Relaxed crystal structures

Cu17Mg7O24 (Pmm2), relaxed in r2SCAN+U:
{"group": "Pmm2", "cell": {"a": 7.983, "b": 9.368, "c": 6.37}, "sites": [["Cu", "1a", 0, 0, 0], ["Cu", "2g", 0, 0.3369, 0.0987], ["Cu", "2g", 0, 0.3368, 0.5932], ["Cu", "2h", 0.5, 0.3361, 0.0983], ["Cu", "2h", 0.5, 0.3364, 0.6009], ["Cu", "4i", 0.248, 0.1642, 0.7726], ["Cu", "4i", 0.2498, 0.1642, 0.2739], ["Mg", "1a", 0, 0, 0.499], ["Mg", "1c", 0.5, 0, 0.5007], ["Mg", "1c", 0.5, 0, 1.0007], ["Mg", "2f", 0.2497, 0.5, 0.8707], ["Mg", "2f", 0.2507, 0.5, 0.3702], ["O", "1b", 0, 0.5, 0.4115], ["O", "1b", 0, 0.5, 0.9143], ["O", "1d", 0.5, 0.5, 0.4162], ["O", "1d", 0.5, 0.5, 0.9153], ["O", "2e", 0.2423, 0, 0.9571], ["O", "2e", 0.2504, 0, 0.4564], ["O", "2g", 0, 0.1566, 0.7377], ["O", "2g", 0, 0.1593, 0.2554], ["O", "2h", 0.5, 0.1529, 0.2434], ["O", "2h", 0.5, 0.1525, 0.7487], ["O", "4i", 0.2509, 0.3462, 0.6259], ["O", "4i", 0.2504, 0.3459, 0.1255]]}

La2Cu2O5 (Pbam), relaxed in r2SCAN+U:
{"group": "Pbam", "cell": {"a": 5.519, "b": 10.473, "c": 3.888}, "sites": [["La", "4h", 0.3124, 0.3609, 0.5], ["Cu", "4g", 0.295, 0.1053, 0], ["O", "4h", 0.2835, 0.103, 0.5], ["O", "4g", 0.0812, 0.2919, 0], ["O", "2a", 0, 0, 0]]}

Y2Cu2O5 (Pnma), relaxed in r2SCAN+U:
{"group": "Pnma", "cell": {"a": 6.2, "b": 11.21, "c": 7.136}, "sites": [["Y", "8d", 0.2524, 0.0235, 0.3803], ["Cu", "4c", 0.0713, 0.25, 0.147], ["Cu", "4c", 0.0894, 0.25, 0.618], ["O", "8d", 0.1, 0.0876, 0.1108], ["O", "8d", 0.0665, 0.0874, 0.6441], ["O", "4c", 0.2483, 0.25, 0.3844]]}

Cu2WO4 (Cmc21), relaxed in r2SCAN+U:
{"group": "Cmc2_1", "cell": {"a": 12.527, "b": 5.353, "c": 5.457}, "sites": [["Cu", "8b", 0.247, 0.2486, 0], ["W", "4a", 0, 0.2549, 0.3079], ["O", "4a", 0, 0.0347, 0.5542], ["O", "4a", 0, 0.4655, 0.99], ["O", "8b", 0.1507, 0.2481, 0.255]]}

Cu2MoO4 (Cmc21), relaxed in r2SCAN+U:
{"group": "Cmc2_1", "cell": {"a": 12.266, "b": 5.385, "c": 5.557}, "sites": [["Cu", "8b", 0.2455, 0.2475, 0], ["Mo", "4a", 0, 0.258, 0.3306], ["O", "4a", 0, 0.044, 0.5658], ["O", "4a", 0, 0.4617, 0.9909], ["O", "8b", 0.1517, 0.2459, 0.2572]]}

CuNbO3 (P-1), relaxed in r2SCAN+U:
{"group": "P-1", "cell": {"a": 3.965, "b": 9.102, "c": 3.83, "alpha": 91.13, "beta": 90.44, "gamma": 77.94}, "sites": [["Cu", "1c", 0, 0.5, 0], ["Cu", "1h", 0.5, 0.5, 0.5], ["Nb", "2i", 0.994, 0.1503, 0.2571], ["O", "2i", 0.0408, 0.905, 0.2462], ["O", "2i", 0.4458, 0.1481, 0.2552], ["O", "2i", 0.8382, 0.3634, 0.2701]]}

CuVO3 (P-1), relaxed in r2SCAN+U:
{"group": "P-1", "cell": {"a": 4.284, "b": 8.308, "c": 3.566, "alpha": 93.56, "beta": 90.81, "gamma": 76.96}, "sites": [["Cu", "1c", 0, 0.5, 0], ["Cu", "1h", 0.5, 0.5, 0.5], ["V", "2i", 0.0492, 0.1431, 0.2705], ["O", "2i", 0.0395, 0.9015, 0.2369], ["O", "2i", 0.4179, 0.1468, 0.2728], ["O", "2i", 0.8595, 0.3578, 0.3042]]}

Cu2TiO3 (Pccm), relaxed in r2SCAN:
{"group": "Pccm", "cell": {"a": 3.81, "b": 7.54, "c": 12.244}, "sites": [["Cu", "4k", 0, 0.3175, 0.25], ["Cu", "4n", 0.5, 0.5, 0.1347], ["Ti", "4q", 0.2523, 0.1593, 0], ["O", "4q", 0.2492, 0.8983, 0], ["O", "8r", 0.2477, 0.2937, 0.1234]]}

Cu2VO3 (Pccm), relaxed in r2SCAN+U:
{"group": "Pccm", "cell": {"a": 3.88, "b": 7.012, "c": 12.434}, "sites": [["Cu", "4k", 0, 0.2995, 0.25], ["Cu", "4n", 0.5, 0.5, 0.138], ["V", "4q", 0.2451, 0.1565, 0], ["O", "4q", 0.2486, 0.8897, 0], ["O", "8r", 0.2586, 0.2749, 0.1271]]}

Cu2TiO3 (C2/m), relaxed in r2SCAN:
{"group": "C2/m", "cell": {"a": 7.211, "b": 12.291, "c": 3.822, "beta": 87.38}, "sites": [["Ti", "4i", 0.1644, 0, 0.2391], ["Cu", "4h", 0, 0.3644, 0.5], ["Cu", "4e", 0.25, 0.25, 0], ["O", "4i", 0.1065, 0, 0.7424], ["O", "8j", 0.3004, 0.1252, 0.2266]]}

Cu2TiO3 (Pccm), relaxed in r2SCAN+U:
{"group": "Pccm", "cell": {"a": 3.806, "b": 7.605, "c": 12.285}, "sites": [["Cu", "4k", 0, 0.3172, 0.25], ["Cu", "4n", 0.5, 0.5, 0.1356], ["Ti", "4q", 0.251, 0.1591, 0], ["O", "4q", 0.2492, 0.8996, 0], ["O", "8r", 0.2496, 0.2927, 0.1225]]}

Cu2GeO3 (Pma2), relaxed in r2SCAN:
{"group": "Pma2", "cell": {"a": 11.086, "b": 6.762, "c": 4.734}, "sites": [["Ge", "2c", 0.25, 0.164, 0.25], ["Ge", "2c", 0.25, 0.8705, 0.7469], ["Cu", "4d", 0.0038, 0.3006, 0.9122], ["Cu", "4d", 0.118, 0.5264, 0.4178], ["O", "2c", 0.25, 0.1137, 0.6154], ["O", "2c", 0.25, 0.9228, 0.1115], ["O", "4d", 0.122, 0.3072, 0.1834], ["O", "4d", 0.1191, 0.7418, 0.6569]]}

Cu2TiO3 (C2/m), relaxed in r2SCAN+U:
{"group": "C2/m", "cell": {"a": 7.255, "b": 12.356, "c": 3.816, "beta": 86.78}, "sites": [["Ti", "4i", 0.1649, 0, 0.2348], ["Cu", "4h", 0, 0.3629, 0.5], ["Cu", "4e", 0.25, 0.25, 0], ["O", "4i", 0.1054, 0, 0.7404], ["O", "8j", 0.3009, 0.1238, 0.2235]]}

Cu4WO5 (I4), relaxed in r2SCAN:
{"group": "I4", "cell": {"a": 8.204, "c": 3.863}, "sites": [["W", "2a", 0, 0, 0.085], ["Cu", "8c", 0.3819, 0.1175, 0.2818], ["O", "2a", 0, 0, 0.55], ["O", "8c", 0.2332, -0.0053, 0.0398]]}
